Relaxed structures: I4/mmm VNi3(101) on I41/a BaWO4(001)

7 cells of VNi3(101) on 3 of BaWO4(001), with [10-1] along [110]; the film is strained by +0.2% and −2.4% in the plane and +1.5% along its normal. The learned potential PET-MAD placed the film on the substrate, for up to three pairs of terminations. DFT then relaxed up to 6 Å on each side of the interface, with the rest of the substrate held and the rest of the film rigid, and the same atoms of each slab alone.

The interface (18 Ba, 84 Ni, 72 O, 28 V and 18 W atoms), relaxed in r2SCAN+rVV10:
220
Lattice="5.609 5.609 0 -11.2181 5.609 0 0 0 44.8" pbc="T T F"
O -1.224 2.014 6.972
O -4.401 3.602 6.972
O 1.208 3.602 6.972
O -6.833 7.623 6.972
O -1.224 7.623 6.972
O -4.401 9.211 6.972
Ba -8.413 5.607 7.892
Ba -2.804 5.607 7.892
Ba 2.805 5.607 7.892
W -0.004 2.802 7.977
W -5.613 8.411 7.977
W -0.004 8.411 7.977
O 0.81 1.493 8.911
O -6.423 4.106 8.922
O -0.814 4.106 8.922
O -4.799 7.102 8.911
O 0.81 7.102 8.911
O -6.423 9.715 8.922
O -2.076 1.507 10.048
O -3.533 4.098 10.046
O 2.076 4.098 10.046
O -7.685 7.116 10.048
O -2.076 7.116 10.048
O -3.533 9.707 10.046
Ba 0.001 0 11.034
W -2.804 2.803 11.036
Ba -5.608 5.609 11.034
Ba 0.001 5.609 11.034
W -8.413 8.412 11.036
W -2.804 8.412 11.036
O -4.1 2.088 12.033
O 1.509 2.088 12.033
O -1.509 3.521 12.033
O -4.1 7.697 12.033
O -7.118 9.13 12.033
O -1.509 9.13 12.033
O -9.709 4.892 13.174
O -4.1 4.892 13.174
O 1.509 4.892 13.174
O -7.118 6.326 13.174
O -1.509 6.326 13.174
O 4.1 6.326 13.174
Ba -5.609 2.804 14.173
Ba 0 2.804 14.173
W -8.414 5.609 14.173
W -2.804 5.609 14.173
W 2.804 5.609 14.173
Ba -5.609 8.414 14.173
O -7.697 4.314 15.174
O -2.088 4.314 15.174
O 3.521 4.314 15.174
O -9.13 6.904 15.174
O -3.521 6.904 15.174
O 2.088 6.904 15.174
O -0.717 1.295 16.314
O -4.892 4.314 16.314
O 0.717 4.314 16.314
O -6.326 6.904 16.314
O -0.717 6.904 16.314
O -4.892 9.923 16.314
W 0 0 17.314
Ba -2.804 2.804 17.314
Ba 2.804 2.804 17.314
W -5.609 5.609 17.314
W 0 5.609 17.314
Ba -2.804 8.414 17.314
O -6.904 4.892 18.314
O -1.295 4.892 18.314
O 4.314 4.892 18.314
O -9.923 6.326 18.314
O -4.314 6.326 18.314
O 1.295 6.326 18.314
O -1.295 2.088 19.454
O -4.314 3.521 19.454
O 1.295 3.521 19.454
O -6.904 7.697 19.454
O -1.295 7.697 19.454
O -4.314 9.13 19.454
W 0.02 2.774 20.434
Ba 2.829 5.657 20.423
W -5.612 8.406 20.439
W 0.01 8.396 20.446
Ba -8.387 5.599 20.587
Ba -2.765 5.615 20.562
O 0.688 1.445 21.402
O -6.29 4.119 21.407
O -4.94 7.045 21.367
O 0.763 7.062 21.36
O -6.414 9.685 21.393
O -0.605 4.071 21.477
O -1.685 7.351 22.733
O -3.412 4.105 22.766
O -3.811 9.241 22.792
O -2.386 1.361 22.968
O -7.871 6.974 23.164
Ba 5.488 5.49 23.541
Ba -5.653 5.644 23.509
Ba 0.26 5.519 23.588
W -2.768 8.258 23.825
W -2.919 2.792 23.874
O -4.723 2.374 24.311
O 1.167 2.023 24.448
O -1.317 3.619 24.411
O 2.79 4.445 24.433
O -3.522 6.603 24.379
O -6.123 8.578 24.395
O -7.29 3.996 24.467
W -8.129 8.11 24.555
V 2.931 5.219 26.118
V 0.685 8.003 26.143
V -5.797 8.644 26.122
V 1.338 1.565 26.19
V -1.157 3.744 26.241
V -7.5 4.474 26.245
V -3.348 6.329 26.177
Ni -2.734 2.034 26.706
Ni -7.539 6.823 26.744
Ni -1.145 6.087 26.831
Ni -3.527 8.522 26.818
Ni -5.173 4.553 26.902
Ni 5.206 5.301 26.859
Ni 1.191 3.747 26.979
Ni -2.852 4.443 27.612
Ni -9.268 5.279 27.605
Ni 1.166 6.101 27.569
Ni -5.213 6.855 27.629
Ni -7.635 9.181 27.557
Ni -0.426 2.017 27.672
Ni -1.158 8.412 27.662
Ni 1.956 1.976 28.511
Ni -4.439 2.785 28.491
Ni -0.494 4.417 28.512
Ni -6.891 5.212 28.487
Ni 3.508 5.992 28.456
Ni -2.862 6.804 28.501
Ni -5.263 9.198 28.485
V -2.144 2.71 29.249
V -2.948 9.145 29.242
V 0.249 0.287 29.276
V 1.857 4.339 29.263
V -4.563 5.12 29.283
V -0.542 6.702 29.291
V -6.947 7.507 29.257
Ni 0.179 2.637 30.049
Ni 4.175 4.226 30.024
Ni 1.78 6.637 30.043
Ni -4.628 7.447 30.046
Ni -6.228 3.438 30.051
Ni -2.237 5.035 30.058
Ni -8.643 5.835 30.052
Ni -1.496 0.961 30.828
Ni 2.518 2.57 30.844
Ni -3.893 3.364 30.848
Ni -6.302 5.778 30.844
Ni -2.293 7.382 30.844
Ni -4.704 9.774 30.844
Ni 0.112 4.971 30.854
Ni 0.839 0.892 31.643
Ni -1.565 3.296 31.643
Ni -7.976 4.097 31.643
Ni 2.441 4.898 31.643
Ni -3.969 5.7 31.643
Ni 0.037 7.302 31.643
Ni -6.373 8.104 31.643
V 0.763 3.22 32.434
V -5.647 4.021 32.434
V 4.769 4.823 32.434
V -1.641 5.624 32.434
V -8.051 6.425 32.434
V 2.366 7.227 32.434
V -4.045 8.028 32.434
Ni -0.913 1.544 33.198
Ni 3.094 3.147 33.198
Ni -3.317 3.948 33.198
Ni 0.69 5.551 33.198
Ni -5.721 6.352 33.198
Ni -1.714 7.954 33.198
Ni -4.118 10.358 33.198
Ni 1.424 1.478 33.993
Ni -0.98 3.882 33.993
Ni -7.39 4.683 33.993
Ni 3.027 5.484 33.993
Ni -3.383 6.286 33.993
Ni 0.623 7.888 33.993
Ni -5.787 8.69 33.993
Ni -2.652 2.209 34.756
Ni 1.354 3.812 34.756
Ni -5.056 4.613 34.756
Ni 5.361 5.414 34.756
Ni -1.05 6.216 34.756
Ni -7.46 7.017 34.756
Ni -3.453 8.62 34.756
V -0.334 2.125 35.629
V 3.673 3.728 35.629
V -2.738 4.529 35.629
V -9.148 5.331 35.629
V 1.269 6.132 35.629
V -5.141 6.933 35.629
V -1.135 8.536 35.629
Ni 2.015 2.069 36.324
Ni -4.395 2.87 36.324
Ni -0.389 4.473 36.324
Ni -6.799 5.274 36.324
Ni 3.618 6.076 36.324
Ni -2.792 6.877 36.324
Ni -5.196 9.281 36.324
Ni 0.332 0.386 37.143
Ni -2.072 2.79 37.143
Ni 1.934 4.393 37.143
Ni -4.476 5.194 37.143
Ni -0.47 6.797 37.143
Ni -6.88 7.598 37.143
Ni -2.874 9.2 37.143
Ni 0.258 2.716 37.77
Ni -6.152 3.518 37.77
Ni 4.264 4.319 37.77
Ni -2.146 5.12 37.77
Ni -8.556 5.921 37.77
Ni 1.861 6.723 37.77
Ni -4.55 7.524 37.77

The strained slab of I4/mmm VNi3(101) alone (84 Ni and 28 V atoms), relaxed in r2SCAN+rVV10:
112
Lattice="5.609 5.609 0 -11.2181 5.609 0 0 0 25.6" pbc="T T F"
V 1.402 1.49 7.042
V -1.003 3.893 7.042
V -7.414 4.694 7.042
V 3.003 5.495 7.042
V -3.407 6.297 7.042
V 0.601 7.901 7.042
V -5.81 8.701 7.042
Ni -2.743 2.153 7.618
Ni 1.263 3.757 7.618
Ni -5.148 4.558 7.617
Ni 5.269 5.359 7.617
Ni -1.141 6.16 7.617
Ni -7.551 6.961 7.617
Ni -3.545 8.564 7.618
Ni -0.414 2.079 8.411
Ni 3.592 3.681 8.411
Ni -2.818 4.483 8.411
Ni -9.229 5.285 8.411
Ni 1.188 6.086 8.412
Ni -5.222 6.887 8.412
Ni -1.215 8.489 8.411
Ni 1.94 2.03 9.238
Ni -4.471 2.832 9.238
Ni -0.464 4.434 9.238
Ni -6.875 5.235 9.238
Ni 3.542 6.037 9.238
Ni -2.868 6.838 9.238
Ni -5.272 9.242 9.238
V 0.266 0.356 10.058
V -2.138 2.76 10.057
V 1.869 4.362 10.057
V -4.542 5.164 10.058
V -0.536 6.766 10.058
V -6.946 7.567 10.058
V -2.939 9.17 10.057
Ni 0.192 2.686 10.822
Ni -6.218 3.487 10.822
Ni 4.198 4.288 10.822
Ni -2.212 5.089 10.822
Ni -8.622 5.891 10.822
Ni 1.795 6.692 10.822
Ni -4.616 7.493 10.822
Ni -1.477 1.016 11.605
Ni 2.529 2.618 11.605
Ni -3.881 3.42 11.605
Ni 0.125 5.022 11.605
Ni -6.285 5.824 11.605
Ni -2.279 7.426 11.605
Ni -4.683 9.83 11.605
Ni 0.854 0.943 12.418
Ni -1.55 3.347 12.418
Ni -7.96 4.148 12.418
Ni 2.457 4.949 12.418
Ni -3.954 5.751 12.418
Ni 0.053 7.353 12.418
Ni -6.357 8.155 12.418
V -3.228 1.668 13.209
V 0.779 3.271 13.209
V -5.632 4.072 13.209
V 4.785 4.874 13.209
V -1.625 5.675 13.209
V -8.036 6.476 13.209
V -4.029 8.079 13.209
Ni -0.897 1.595 13.973
Ni 3.109 3.198 13.973
Ni -3.301 3.999 13.973
Ni 0.705 5.601 13.973
Ni -5.705 6.403 13.973
Ni -1.699 8.005 13.973
Ni -4.103 10.409 13.973
Ni 1.44 1.529 14.768
Ni -0.964 3.933 14.768
Ni -7.374 4.734 14.768
Ni 3.042 5.535 14.768
Ni -3.368 6.337 14.768
Ni 0.639 7.939 14.768
Ni -5.772 8.741 14.768
Ni -2.637 2.26 15.531
Ni 1.37 3.863 15.531
Ni -5.04 4.664 15.531
Ni 5.376 5.465 15.531
Ni -1.034 6.267 15.531
Ni -7.444 7.068 15.531
Ni -3.438 8.671 15.531
V -0.318 2.176 16.404
V 3.688 3.779 16.404
V -2.722 4.58 16.404
V -9.132 5.381 16.404
V 1.284 6.183 16.404
V -5.126 6.984 16.404
V -1.119 8.587 16.404
Ni 2.031 2.12 17.099
Ni -4.379 2.921 17.099
Ni -0.373 4.524 17.099
Ni -6.783 5.325 17.099
Ni 3.634 6.127 17.099
Ni -2.777 6.928 17.099
Ni -5.181 9.332 17.099
Ni 0.347 0.437 17.918
Ni -2.057 2.841 17.918
Ni 1.95 4.444 17.918
Ni -4.461 5.245 17.918
Ni -0.454 6.848 17.918
Ni -6.864 7.649 17.918
Ni -2.858 9.251 17.918
Ni 0.274 2.767 18.545
Ni -6.137 3.568 18.545
Ni 4.28 4.37 18.545
Ni -2.13 5.171 18.545
Ni -8.541 5.972 18.545
Ni 1.876 6.774 18.545
Ni -4.534 7.575 18.545

The interface (18 Ba, 84 Ni, 72 O, 28 V and 18 W atoms), relaxed in r2SCAN+rVV10:
220
Lattice="5.609 5.609 0 -11.2181 5.609 0 0 0 44.8" pbc="T T F"
O -1.224 2.014 6.995
O -4.401 3.602 6.995
O 1.208 3.602 6.995
O -6.833 7.623 6.995
O -1.224 7.623 6.995
O -4.401 9.211 6.995
Ba -8.413 5.607 7.915
Ba -2.804 5.607 7.915
Ba 2.805 5.607 7.915
W -0.004 2.802 8
W -5.613 8.411 8
W -0.004 8.411 8
O 0.81 1.493 8.934
O -6.423 4.106 8.945
O -0.814 4.106 8.945
O -4.799 7.102 8.934
O 0.81 7.102 8.934
O -6.423 9.715 8.945
O -2.076 1.507 10.071
O -3.533 4.098 10.069
O 2.076 4.098 10.069
O -7.685 7.116 10.071
O -2.076 7.116 10.071
O -3.533 9.707 10.069
Ba 0.001 0 11.057
W -2.804 2.803 11.059
Ba -5.608 5.609 11.057
Ba 0.001 5.609 11.057
W -8.413 8.412 11.059
W -2.804 8.412 11.059
O -4.1 2.088 12.056
O 1.509 2.088 12.056
O -1.509 3.521 12.056
O -4.1 7.697 12.056
O -7.118 9.13 12.056
O -1.509 9.13 12.056
O -9.709 4.892 13.197
O -4.1 4.892 13.197
O 1.509 4.892 13.197
O -7.118 6.326 13.197
O -1.509 6.326 13.197
O 4.1 6.326 13.197
Ba -5.609 2.804 14.196
Ba 0 2.804 14.196
W -8.414 5.609 14.196
W -2.804 5.609 14.196
W 2.804 5.609 14.196
Ba -5.609 8.414 14.196
O -7.697 4.314 15.196
O -2.088 4.314 15.196
O 3.521 4.314 15.196
O -9.13 6.904 15.196
O -3.521 6.904 15.196
O 2.088 6.904 15.196
O -0.717 1.295 16.337
O -4.892 4.314 16.337
O 0.717 4.314 16.337
O -6.326 6.904 16.337
O -0.717 6.904 16.337
O -4.892 9.923 16.337
W 0 0 17.337
Ba -2.804 2.804 17.337
Ba 2.804 2.804 17.337
W -5.609 5.609 17.337
W 0 5.609 17.337
Ba -2.804 8.414 17.337
O -6.904 4.892 18.336
O -1.295 4.892 18.336
O 4.314 4.892 18.336
O -9.923 6.326 18.336
O -4.314 6.326 18.336
O 1.295 6.326 18.336
O -1.295 2.088 19.477
O -4.314 3.521 19.477
O 1.295 3.521 19.477
O -6.904 7.697 19.477
O -1.295 7.697 19.477
O -4.314 9.13 19.477
W 0.005 2.796 20.449
W -5.611 2.805 20.471
Ba 2.796 5.651 20.458
W -5.616 8.427 20.46
Ba -8.409 5.588 20.61
Ba -2.779 5.628 20.61
O -0.664 4.118 21.422
O 0.687 7.085 21.425
O -6.34 9.729 21.44
O 0.719 1.521 21.464
O -6.327 4.108 21.458
O -4.914 7.128 21.452
O -2.388 1.35 22.728
O -3.573 4.059 22.847
O -1.807 7.067 22.961
O -3.445 9.476 22.961
O -7.852 7.176 23.142
Ba 0.247 5.373 23.6
Ba -5.656 5.71 23.578
Ba 5.452 5.682 23.551
W -2.843 2.731 23.796
W -2.571 8.324 23.992
O -1.12 3.244 24.138
O 2.602 4.371 24.198
W -8.144 8.199 24.591
O -6.687 3.664 24.707
O -3.834 7.171 24.81
O 1.461 7.441 24.838
O 1.198 2.236 24.93
O -6.378 9.157 24.968
Ni -1.582 3.245 25.976
Ni 2.515 4.842 26.047
Ni -3.768 5.465 26.044
Ni -10.049 6.258 26.046
Ni -0.011 7.067 26.128
Ni -6.309 7.688 26.147
Ni -2.37 9.584 26.136
V 2.33 7.127 26.616
V 0.82 2.975 26.684
V -5.655 3.794 26.712
V -3.956 7.771 26.679
V -6.365 10.086 26.697
V -1.577 5.429 26.891
V -7.937 6.21 26.927
Ni -0.903 1.242 27.382
Ni -3.34 3.712 27.546
Ni 0.718 5.277 27.524
Ni -8.13 8.534 27.547
Ni -5.645 6.022 27.564
Ni -1.72 7.729 27.59
Ni -4.123 10.088 27.564
Ni -0.943 3.595 28.292
Ni 3.058 5.272 28.299
Ni -7.339 4.425 28.41
Ni -3.358 6.064 28.382
Ni -9.814 6.87 28.379
Ni 0.655 7.649 28.366
Ni -5.759 8.42 28.371
Ni -2.614 1.955 29.101
Ni 1.376 3.582 29.138
Ni -5.847 10.785 29.127
Ni -5.019 4.347 29.172
Ni -1.019 5.948 29.165
Ni -7.445 6.774 29.182
Ni -3.438 8.378 29.169
V -0.324 1.878 29.925
V -2.699 4.271 29.935
V -9.132 5.09 29.942
V 1.319 5.885 29.929
V -7.522 9.125 29.927
V -5.112 6.685 29.963
V -1.095 8.28 29.967
Ni -4.377 2.591 30.717
Ni -0.382 4.194 30.707
Ni -6.792 5.006 30.732
Ni 3.618 5.812 30.701
Ni -2.784 6.606 30.725
Ni -9.209 7.421 30.721
Ni -5.201 9.02 30.715
Ni -2.056 2.533 31.521
Ni 1.951 4.136 31.521
Ni -4.46 4.937 31.521
Ni -10.87 5.738 31.521
Ni -0.453 6.54 31.521
Ni -6.864 7.341 31.521
Ni -2.857 8.944 31.521
Ni 0.282 2.467 32.318
Ni -6.128 3.269 32.318
Ni -2.122 4.871 32.318
Ni -8.532 5.673 32.318
Ni 1.885 6.474 32.318
Ni -4.526 7.275 32.318
Ni -6.929 9.679 32.318
V -1.397 0.789 33.095
V -3.801 3.193 33.095
V 0.205 4.795 33.095
V -6.205 5.596 33.095
V -2.199 7.199 33.095
V -8.609 8 33.095
V -4.602 9.603 33.095
Ni -1.469 3.121 33.885
Ni 2.538 4.723 33.885
Ni -3.872 5.524 33.885
Ni -10.283 6.326 33.885
Ni 0.134 7.127 33.885
Ni -6.276 7.928 33.885
Ni -2.27 9.531 33.885
Ni 0.861 3.046 34.655
Ni -5.549 3.848 34.655
Ni -1.543 5.45 34.655
Ni -7.953 6.251 34.655
Ni 2.463 7.053 34.655
Ni -3.947 7.854 34.655
Ni -6.351 10.258 34.655
Ni -0.815 1.371 35.427
Ni -3.218 3.775 35.427
Ni 0.788 5.378 35.427
Ni -5.622 6.179 35.427
Ni -1.616 7.782 35.427
Ni -8.026 8.583 35.427
Ni -4.02 10.185 35.427
V -0.883 3.707 36.315
V -7.293 4.508 36.315
V 3.124 5.31 36.315
V -3.286 6.111 36.315
V -9.697 6.912 36.315
V 0.72 7.714 36.315
V -5.69 8.515 36.315
Ni -2.583 2.007 36.959
Ni 1.424 3.609 36.959
Ni -4.986 4.41 36.959
Ni -0.98 6.013 36.959
Ni -7.39 6.814 36.959
Ni -3.384 8.417 36.959
Ni -5.788 10.821 36.959
Ni -0.25 1.936 37.749
Ni -2.654 4.34 37.749
Ni -9.065 5.141 37.749
Ni 1.352 5.942 37.749
Ni -5.058 6.744 37.749
Ni -1.052 8.346 37.749
Ni -7.462 9.148 37.749

The strained slab of I4/mmm VNi3(101) alone (84 Ni and 28 V atoms), relaxed in r2SCAN+rVV10:
112
Lattice="5.609 5.609 0 -11.2181 5.609 0 0 0 25.6" pbc="T T F"
Ni -1.508 3.125 6.945
Ni 2.498 4.729 6.945
Ni -3.912 5.529 6.945
Ni -10.322 6.33 6.945
Ni 0.094 7.131 6.945
Ni -6.316 7.933 6.945
Ni -2.309 9.536 6.945
V 0.793 3.023 7.705
V -5.617 3.824 7.705
V -1.611 5.426 7.704
V -8.021 6.228 7.705
V 2.396 7.029 7.705
V -4.015 7.83 7.705
V -6.419 10.234 7.704
Ni -0.912 1.319 8.405
Ni -3.316 3.723 8.405
Ni 0.691 5.325 8.405
Ni -5.719 6.127 8.405
Ni -1.713 7.729 8.405
Ni -8.124 8.53 8.404
Ni -4.117 10.133 8.405
Ni -0.967 3.667 9.232
Ni -7.377 4.468 9.232
Ni 3.04 5.269 9.232
Ni -3.371 6.071 9.232
Ni -9.781 6.872 9.232
Ni 0.636 7.674 9.232
Ni -5.775 8.475 9.232
Ni -2.64 1.994 10.029
Ni 1.366 3.596 10.029
Ni -5.044 4.397 10.029
Ni -1.038 6 10.029
Ni -7.448 6.801 10.029
Ni -3.442 8.404 10.029
Ni -5.845 10.808 10.029
V -0.319 1.911 10.83
V -2.723 4.315 10.83
V -9.134 5.116 10.83
V 1.283 5.917 10.83
V -5.127 6.718 10.83
V -1.121 8.321 10.83
V -7.531 9.122 10.83
Ni -4.404 2.634 11.602
Ni -0.397 4.236 11.602
Ni -6.808 5.038 11.602
Ni 3.609 5.839 11.602
Ni -2.801 6.64 11.602
Ni -9.212 7.441 11.602
Ni -5.205 9.044 11.602
Ni -2.067 2.567 12.403
Ni 1.94 4.169 12.403
Ni -4.47 4.97 12.403
Ni -10.881 5.772 12.403
Ni -0.464 6.573 12.403
Ni -6.874 7.374 12.403
Ni -2.868 8.977 12.403
Ni 0.272 2.501 13.2
Ni -6.139 3.302 13.2
Ni -2.132 4.904 13.2
Ni -8.543 5.706 13.2
Ni 1.874 6.507 13.2
Ni -4.536 7.308 13.2
Ni -6.94 9.712 13.2
V -1.408 0.822 13.977
V -3.812 3.226 13.977
V 0.195 4.829 13.977
V -6.216 5.63 13.977
V -2.209 7.232 13.977
V -8.62 8.034 13.977
V -4.613 9.636 13.977
Ni -1.479 3.154 14.767
Ni -7.89 3.955 14.767
Ni 2.527 4.756 14.767
Ni -3.883 5.558 14.767
Ni -10.294 6.359 14.767
Ni 0.123 7.16 14.767
Ni -6.287 7.962 14.767
Ni 0.85 3.079 15.537
Ni -5.56 3.881 15.537
Ni -1.554 5.483 15.537
Ni -7.964 6.285 15.537
Ni 2.453 7.086 15.537
Ni -3.958 7.887 15.537
Ni -6.361 10.291 15.537
Ni -0.825 1.405 16.309
Ni -3.229 3.808 16.309
Ni 0.777 5.411 16.309
Ni -5.633 6.212 16.309
Ni -1.627 7.815 16.309
Ni -8.037 8.616 16.309
Ni -4.03 10.219 16.309
V -0.893 3.74 17.197
V -7.303 4.542 17.197
V 3.113 5.343 17.197
V -3.297 6.144 17.197
V -9.707 6.946 17.197
V 0.709 7.747 17.197
V -5.701 8.548 17.197
Ni -2.593 2.04 17.841
Ni 1.413 3.643 17.841
Ni -4.997 4.444 17.841
Ni -0.991 6.046 17.841
Ni -7.401 6.848 17.841
Ni -3.395 8.45 17.841
Ni -5.798 10.854 17.841
Ni -0.261 1.969 18.631
Ni -2.665 4.373 18.631
Ni -9.075 5.175 18.631
Ni 1.341 5.976 18.631
Ni -5.069 6.777 18.631
Ni -1.063 8.38 18.631
Ni -7.473 9.181 18.631

The interface (18 Ba, 84 Ni, 72 O, 28 V and 18 W atoms), relaxed in r2SCAN+rVV10:
220
Lattice="5.609 5.609 0 -11.2181 5.609 0 0 0 44.8" pbc="T T F"
O -1.224 2.014 6.901
O -4.401 3.602 6.9
O 1.208 3.602 6.9
O -6.833 7.623 6.901
O -1.224 7.623 6.901
O -4.401 9.211 6.9
Ba -8.413 5.607 7.821
Ba -2.804 5.607 7.821
Ba 2.805 5.607 7.821
W -0.004 2.802 7.906
W -5.613 8.411 7.906
W -0.004 8.411 7.906
O 0.81 1.493 8.84
O -4.799 7.102 8.84
O 0.81 7.102 8.84
O -6.423 4.106 8.851
O -0.814 4.106 8.851
O -6.423 9.715 8.851
O -2.076 1.507 9.976
O -3.533 4.098 9.975
O 2.076 4.098 9.975
O -7.685 7.116 9.976
O -2.076 7.116 9.976
O -3.533 9.707 9.975
Ba 0.001 0 10.963
W -2.804 2.803 10.964
Ba -5.608 5.609 10.963
Ba 0.001 5.609 10.963
W -8.413 8.412 10.964
W -2.804 8.412 10.964
O -4.1 2.088 11.962
O 1.509 2.088 11.962
O -1.509 3.521 11.962
O -4.1 7.697 11.962
O -7.118 9.13 11.962
O -1.509 9.13 11.962
O -9.709 4.892 13.102
O -4.1 4.892 13.102
O 1.509 4.892 13.102
O -7.118 6.326 13.102
O -1.509 6.326 13.102
O 4.1 6.326 13.102
Ba -5.609 2.804 14.102
Ba 0 2.804 14.102
W -8.414 5.609 14.102
W -2.804 5.609 14.102
W 2.804 5.609 14.102
Ba -5.609 8.414 14.102
O -7.697 4.314 15.102
O -2.088 4.314 15.102
O 3.521 4.314 15.102
O -9.13 6.904 15.102
O -3.521 6.904 15.102
O 2.088 6.904 15.102
O -0.717 1.295 16.242
O -4.892 4.314 16.242
O 0.717 4.314 16.242
O -6.326 6.904 16.242
O -0.717 6.904 16.242
O -4.892 9.923 16.242
W 0 0 17.242
Ba -2.804 2.804 17.242
Ba 2.804 2.804 17.242
W -5.609 5.609 17.242
W 0 5.609 17.242
Ba -2.804 8.414 17.242
O -6.904 4.892 18.242
O -1.295 4.892 18.242
O 4.314 4.892 18.242
O -9.923 6.326 18.242
O -4.314 6.326 18.242
O 1.295 6.326 18.242
O -1.295 2.088 19.382
O -4.314 3.521 19.382
O 1.295 3.521 19.382
O -6.904 7.697 19.382
O -1.295 7.697 19.382
O -4.314 9.13 19.382
W 0.001 2.808 20.387
Ba -8.42 5.582 20.401
Ba -2.823 5.601 20.413
Ba 2.846 5.639 20.352
W -5.602 8.388 20.377
W 0.005 8.402 20.373
O -6.377 4.077 21.327
O -4.942 7.054 21.341
O 0.765 1.515 21.352
O -0.73 4.101 21.388
O 0.681 7.081 21.373
O -6.251 9.671 21.437
O -1.819 1.62 22.42
O -3.74 3.905 22.422
O 2.057 4.152 22.359
O -7.841 7.096 22.639
O -2.291 6.91 22.757
O -3.209 9.704 22.98
W -2.754 2.782 23.395
W 2.657 2.898 23.46
Ba -5.821 5.467 23.538
Ba -11.039 5.556 23.606
Ba -0.024 5.68 23.552
W -2.807 8.203 23.87
O 1.16 2.398 24.328
O -4.493 7.564 24.282
O -1.727 3.822 24.44
O 1.831 7.347 24.427
O -7.285 9.323 24.428
O -1.088 8.596 24.497
Ni 0.508 2.422 26.131
Ni -1.901 4.716 26.123
Ni -4.282 7.317 26.105
Ni -5.976 3.245 26.155
Ni -8.343 5.596 26.186
Ni 2.068 6.511 26.152
Ni -6.797 9.64 26.188
Ni -1.989 7.112 26.909
Ni -4.404 9.632 26.922
Ni -1.194 0.772 26.976
Ni -3.636 3.202 27
Ni 0.433 4.788 26.968
Ni -6.007 5.612 26.952
Ni -8.383 7.918 26.981
V 2.687 4.688 27.647
V -3.719 5.481 27.595
V -10.129 6.259 27.595
V -6.084 7.859 27.647
V -2.131 9.47 27.604
V -1.277 3.036 27.65
V 0.309 7.054 27.651
Ni -3.799 7.78 28.448
Ni 1.019 2.969 28.488
Ni -5.435 3.778 28.464
Ni -1.406 5.359 28.45
Ni -7.783 6.17 28.526
Ni 2.615 6.984 28.503
Ni -6.204 10.163 28.468
Ni -0.657 1.28 29.31
Ni -3.091 3.707 29.289
Ni 0.923 5.301 29.306
Ni -5.458 6.092 29.298
Ni -1.467 7.7 29.267
Ni -7.873 8.502 29.291
Ni -3.876 10.1 29.293
Ni -0.742 3.629 30.061
Ni -7.144 4.417 30.071
Ni 3.273 5.224 30.067
Ni -3.135 6.035 30.059
Ni -9.547 6.831 30.069
Ni 0.861 7.642 30.065
Ni -5.535 8.432 30.066
V -2.416 1.949 30.835
V 1.59 3.543 30.837
V -4.817 4.351 30.849
V -0.822 5.958 30.837
V -7.224 6.75 30.837
V -3.215 8.356 30.839
V -5.617 10.758 30.848
Ni -0.092 1.865 31.65
Ni -2.496 4.269 31.65
Ni -8.906 5.07 31.65
Ni 1.511 5.871 31.65
Ni -4.9 6.673 31.65
Ni -0.893 8.275 31.65
Ni -7.303 9.077 31.65
Ni -4.166 2.598 32.447
Ni -0.16 4.201 32.447
Ni -6.57 5.002 32.447
Ni 3.846 5.803 32.447
Ni -2.564 6.604 32.447
Ni -8.974 7.406 32.447
Ni -4.968 9.008 32.447
Ni -1.829 2.531 33.227
Ni 2.177 4.133 33.227
Ni -4.233 4.935 33.227
Ni -10.643 5.736 33.227
Ni -0.226 6.537 33.227
Ni -6.637 7.339 33.227
Ni -2.63 8.941 33.227
V 0.502 2.459 33.996
V -5.908 3.26 33.996
V -1.902 4.863 33.996
V -8.312 5.664 33.996
V 2.105 6.466 33.996
V -4.306 7.267 33.996
V -6.71 9.671 33.996
Ni -1.177 0.778 34.803
Ni -3.581 3.182 34.803
Ni 0.425 4.784 34.803
Ni -5.985 5.586 34.803
Ni -1.979 7.188 34.803
Ni -8.389 7.99 34.803
Ni -4.382 9.592 34.803
Ni -1.259 3.103 35.596
Ni -7.669 3.904 35.596
Ni 2.748 4.705 35.596
Ni -3.663 5.506 35.596
Ni -10.073 6.308 35.596
Ni 0.344 7.109 35.596
Ni -6.067 7.91 35.596
Ni 1.087 3.044 36.408
Ni -5.324 3.845 36.408
Ni -1.317 5.448 36.408
Ni -7.728 6.249 36.408
Ni 2.689 7.05 36.408
Ni -3.721 7.852 36.408
Ni -6.125 10.256 36.408
V -0.605 1.353 37.14
V -3.008 3.757 37.14
V 0.998 5.359 37.14
V -5.412 6.161 37.14
V -1.406 7.763 37.14
V -7.816 8.565 37.14
V -3.81 10.167 37.14
Ni -0.723 3.637 37.878
Ni -7.133 4.439 37.878
Ni 3.283 5.24 37.878
Ni -3.127 6.041 37.878
Ni -9.537 6.843 37.878
Ni 0.879 7.644 37.878
Ni -5.531 8.445 37.878
